Relaxed structures from a DFT study of SiI3OH adsorbed on Si-terminated hexagonal MoSi2(10-11)

They can include metastable forms and reference structures, such as a clean host or a free molecule. Learned potentials proposed many of the starting structures, and made any amorphous part.

A slab (HI3Mo18OSi43), relaxed in rev-vdW-DF2 with the first 27 atoms held:
66
Lattice="10.3614 0 0 -1.1248 10.3002 0 0 0 25" pbc="T T F"
Si 4.466 0.665 6
Si 9.451 2.389 6.018
Si 7.545 4.098 6
Si 2.169 5.822 6.018
Si 0.262 7.532 6
Si 5.248 9.255 6.018
Si 1.502 1.751 6.596
Si 4.58 5.184 6.596
Si 7.659 8.617 6.596
Si 7.383 1.099 7.139
Mo 5.476 2.832 7.148
Si 0.1 4.532 7.139
Mo 8.555 6.265 7.148
Si 3.179 7.965 7.139
Mo 1.273 9.699 7.148
Mo 9.818 0.487 7.717
Mo 2.536 3.92 7.717
Mo 5.614 7.354 7.717
Si 3.408 1.566 8.296
Mo 8.417 3.292 8.287
Si 6.487 4.999 8.296
Mo 1.134 6.726 8.287
Si -0.796 8.433 8.296
Mo 4.213 10.159 8.287
Si 0.491 2.657 8.839
Si 3.57 6.09 8.839
Si 6.649 9.524 8.839
Si 1.39 0.372 9.375
Si 6.365 2.104 9.431
Si 4.471 3.805 9.374
Si 9.447 5.54 9.429
Si 7.548 7.239 9.373
Si 2.16 8.972 9.43
Si 8.771 1.482 10.084
Si 1.49 4.909 10.076
Si 4.566 8.348 10.085
Mo 2.345 2.554 10.476
Mo 5.423 5.991 10.481
Mo 8.5 9.426 10.478
Si 4.275 0.837 10.591
Si 7.355 4.274 10.587
Si 0.067 7.707 10.594
Mo 6.704 0.192 11.184
Mo 9.786 3.63 11.175
Mo 2.502 7.057 11.168
Mo 5.259 3.055 11.615
Mo 8.338 6.489 11.61
Mo 1.055 9.918 11.616
Si 0.317 1.282 11.842
Si 3.384 4.71 11.839
Si 6.476 8.148 11.835
Si 7.66 2.411 12.231
Si 0.377 5.835 12.234
Si 3.454 9.269 12.231
Si 8.785 0.024 12.832
Si 3.226 1.736 12.828
Si 1.493 3.442 12.828
Si 6.288 5.159 12.819
Si 4.562 6.886 12.829
Si 9.375 8.6 12.828
H 7.777 6.385 14.607
I 1.043 6.286 15.458
O 7.996 6.521 15.563
I 8.857 3.205 15.662
Si 9.141 5.587 16.238
I 8.999 5.938 18.642

A slab (HI3Mo18OSi43), relaxed in rev-vdW-DF2 with the first 27 atoms held:
66
Lattice="10.3614 0 0 -1.1248 10.3002 0 0 0 25" pbc="T T F"
Si 4.466 0.665 6
Si 9.451 2.389 6.018
Si 7.545 4.098 6
Si 2.169 5.822 6.018
Si 0.262 7.532 6
Si 5.248 9.255 6.018
Si 1.502 1.751 6.596
Si 4.58 5.184 6.596
Si 7.659 8.617 6.596
Si 7.383 1.099 7.139
Mo 5.476 2.832 7.148
Si 0.1 4.532 7.139
Mo 8.555 6.265 7.148
Si 3.179 7.965 7.139
Mo 1.273 9.699 7.148
Mo 9.818 0.487 7.717
Mo 2.536 3.92 7.717
Mo 5.614 7.354 7.717
Si 3.408 1.566 8.296
Mo 8.417 3.292 8.287
Si 6.487 4.999 8.296
Mo 1.134 6.726 8.287
Si -0.796 8.433 8.296
Mo 4.213 10.159 8.287
Si 0.491 2.657 8.839
Si 3.57 6.09 8.839
Si 6.649 9.524 8.839
Si 1.392 0.371 9.374
Si 6.368 2.107 9.429
Si 4.47 3.806 9.373
Si 9.443 5.539 9.43
Si 7.548 7.238 9.375
Si 2.162 8.97 9.432
Si 8.772 1.475 10.076
Si 1.488 4.915 10.085
Si 4.567 8.349 10.084
Mo 2.344 2.558 10.481
Mo 5.421 5.992 10.479
Mo 8.503 9.42 10.476
Si 4.276 0.841 10.586
Si 7.349 4.273 10.594
Si 0.071 7.704 10.591
Mo 6.708 0.196 11.175
Mo 9.784 3.624 11.168
Mo 2.501 7.058 11.184
Mo 5.26 3.055 11.61
Mo 8.338 6.484 11.616
Mo 1.055 9.921 11.615
Si 0.305 1.276 11.839
Si 3.397 4.714 11.836
Si 6.475 8.149 11.842
Si 7.659 2.401 12.234
Si 0.375 5.836 12.231
Si 3.456 9.278 12.231
Si 8.775 0.009 12.828
Si 3.209 1.725 12.819
Si 1.483 3.452 12.829
Si 6.295 5.166 12.828
Si 4.582 6.891 12.832
Si 9.383 8.603 12.827
H 4.685 2.941 14.61
I 8.312 2.86 15.46
O 4.903 3.08 15.565
I 4.654 10.068 15.665
Si 6.053 2.152 16.241
I 5.91 2.503 18.645

A slab (HI3Mo18OSi43), relaxed in rev-vdW-DF2 with the first 27 atoms held:
66
Lattice="10.3614 0 0 -1.1248 10.3002 0 0 0 25" pbc="T T F"
Si 4.466 0.665 6
Si 9.451 2.389 6.018
Si 7.545 4.098 6
Si 2.169 5.822 6.018
Si 0.262 7.532 6
Si 5.248 9.255 6.018
Si 1.502 1.751 6.596
Si 4.58 5.184 6.596
Si 7.659 8.617 6.596
Si 7.383 1.099 7.139
Mo 5.476 2.832 7.148
Si 0.1 4.532 7.139
Mo 8.555 6.265 7.148
Si 3.179 7.965 7.139
Mo 1.273 9.699 7.148
Mo 9.818 0.487 7.717
Mo 2.536 3.92 7.717
Mo 5.614 7.354 7.717
Si 3.408 1.566 8.296
Mo 8.417 3.292 8.287
Si 6.487 4.999 8.296
Mo 1.134 6.726 8.287
Si -0.796 8.433 8.296
Mo 4.213 10.159 8.287
Si 0.491 2.657 8.839
Si 3.57 6.09 8.839
Si 6.649 9.524 8.839
Si 1.391 0.372 9.375
Si 6.365 2.104 9.431
Si 4.471 3.806 9.374
Si 9.445 5.539 9.431
Si 7.549 7.239 9.374
Si 2.162 8.974 9.429
Si 8.771 1.483 10.087
Si 1.488 4.909 10.077
Si 4.567 8.348 10.084
Mo 2.342 2.555 10.477
Mo 5.423 5.992 10.48
Mo 8.5 9.426 10.476
Si 4.275 0.839 10.592
Si 7.355 4.273 10.588
Si 0.067 7.71 10.591
Mo 6.705 0.191 11.184
Mo 9.784 3.628 11.187
Mo 2.502 7.059 11.164
Mo 5.258 3.054 11.615
Mo 8.341 6.487 11.613
Mo 1.056 9.918 11.616
Si 0.32 1.281 11.841
Si 3.386 4.712 11.839
Si 6.477 8.146 11.835
Si 7.658 2.405 12.233
Si 0.385 5.847 12.228
Si 3.454 9.268 12.232
Si 8.782 0.018 12.829
Si 3.225 1.737 12.827
Si 1.499 3.452 12.833
Si 6.282 5.172 12.82
Si 4.56 6.891 12.832
Si 9.378 8.6 12.831
H 8.574 4.755 14.19
O 8.863 4.398 15.064
I 1.157 6.478 15.491
Si 9.347 5.476 16.188
I 7.726 7.297 16.459
I 9.66 4.207 18.241

A slab (HI3Mo18OSi43), relaxed in rev-vdW-DF2 with the first 27 atoms held:
66
Lattice="10.3614 0 0 -1.1248 10.3002 0 0 0 25" pbc="T T F"
Si 4.466 0.665 6
Si 9.451 2.389 6.018
Si 7.545 4.098 6
Si 2.169 5.822 6.018
Si 0.262 7.532 6
Si 5.248 9.255 6.018
Si 1.502 1.751 6.596
Si 4.58 5.184 6.596
Si 7.659 8.617 6.596
Si 7.383 1.099 7.139
Mo 5.476 2.832 7.148
Si 0.1 4.532 7.139
Mo 8.555 6.265 7.148
Si 3.179 7.965 7.139
Mo 1.273 9.699 7.148
Mo 9.818 0.487 7.717
Mo 2.536 3.92 7.717
Mo 5.614 7.354 7.717
Si 3.408 1.566 8.296
Mo 8.417 3.292 8.287
Si 6.487 4.999 8.296
Mo 1.134 6.726 8.287
Si -0.796 8.433 8.296
Mo 4.213 10.159 8.287
Si 0.491 2.657 8.839
Si 3.57 6.09 8.839
Si 6.649 9.524 8.839
Si 1.391 0.372 9.374
Si 6.365 2.107 9.429
Si 4.469 3.806 9.375
Si 9.443 5.537 9.431
Si 7.549 7.239 9.374
Si 2.163 8.972 9.431
Si 8.771 1.482 10.084
Si 1.488 4.917 10.087
Si 4.568 8.342 10.076
Mo 2.343 2.559 10.476
Mo 5.421 5.988 10.477
Mo 8.501 9.425 10.48
Si 4.271 0.843 10.591
Si 7.354 4.272 10.592
Si 0.073 7.706 10.588
Mo 6.706 0.193 11.164
Mo 9.784 3.625 11.183
Mo 2.502 7.061 11.187
Mo 5.259 3.051 11.616
Mo 8.336 6.487 11.615
Mo 1.058 9.921 11.612
Si 0.319 1.279 11.835
Si 3.399 4.714 11.84
Si 6.465 8.146 11.84
Si 7.658 2.401 12.232
Si 0.376 5.838 12.233
Si 3.464 9.28 12.228
Si 8.764 0.024 12.832
Si 3.22 1.733 12.831
Si 1.499 3.451 12.829
Si 6.304 5.17 12.827
Si 4.578 6.885 12.833
Si 9.361 8.604 12.821
H 1.283 8.192 14.186
O 1.57 7.833 15.061
I 4.238 9.898 15.483
Si 2.062 8.909 16.184
I 1.578 0.441 16.456
I 2.371 7.64 18.237

A slab (HI3Mo18OSi43), relaxed in rev-vdW-DF2 with the first 27 atoms held:
66
Lattice="10.3614 0 0 -1.1248 10.3002 0 0 0 25" pbc="T T F"
Si 4.466 0.665 6
Si 9.451 2.389 6.018
Si 7.545 4.098 6
Si 2.169 5.822 6.018
Si 0.262 7.532 6
Si 5.248 9.255 6.018
Si 1.502 1.751 6.596
Si 4.58 5.184 6.596
Si 7.659 8.617 6.596
Si 7.383 1.099 7.139
Mo 5.476 2.832 7.148
Si 0.1 4.532 7.139
Mo 8.555 6.265 7.148
Si 3.179 7.965 7.139
Mo 1.273 9.699 7.148
Mo 9.818 0.487 7.717
Mo 2.536 3.92 7.717
Mo 5.614 7.354 7.717
Si 3.408 1.566 8.296
Mo 8.417 3.292 8.287
Si 6.487 4.999 8.296
Mo 1.134 6.726 8.287
Si -0.796 8.433 8.296
Mo 4.213 10.159 8.287
Si 0.491 2.657 8.839
Si 3.57 6.09 8.839
Si 6.649 9.524 8.839
Si 1.39 0.368 9.366
Si 6.379 2.098 9.41
Si 4.477 3.803 9.369
Si 9.422 5.548 9.425
Si 7.537 7.233 9.392
Si 2.16 8.967 9.418
Si 1.447 4.902 10.008
Si 8.775 1.481 10.083
Si 4.573 8.333 10.08
Mo 2.358 2.561 10.492
Mo 8.504 9.424 10.471
Si 4.282 0.808 10.563
Si 7.339 4.279 10.634
Mo 5.423 5.958 10.554
Si 0.066 7.706 10.58
Mo 2.49 7.071 11.127
Mo 6.71 0.186 11.188
Mo 9.784 3.623 11.169
Mo 5.227 2.991 11.608
Mo 8.424 6.516 11.633
Mo 1.055 9.921 11.601
Si 0.308 1.271 11.843
Si 3.219 4.696 11.766
Si 6.498 8.129 11.824
Si 7.676 2.368 12.212
Si 0.461 5.818 12.182
Si 3.431 9.286 12.245
Si 8.783 0.012 12.838
Si 3.199 1.691 12.809
Si 4.504 7.024 12.798
Si 9.409 8.648 12.813
Si 1.456 3.421 12.878
Si 5.198 4.832 13.156
H 8.222 4.544 13.388
O 7.947 5.461 13.709
Si 8.279 5.707 15.335
I 0.299 6.221 15.66
I 6.891 7.554 16.089
I 7.718 3.59 16.43
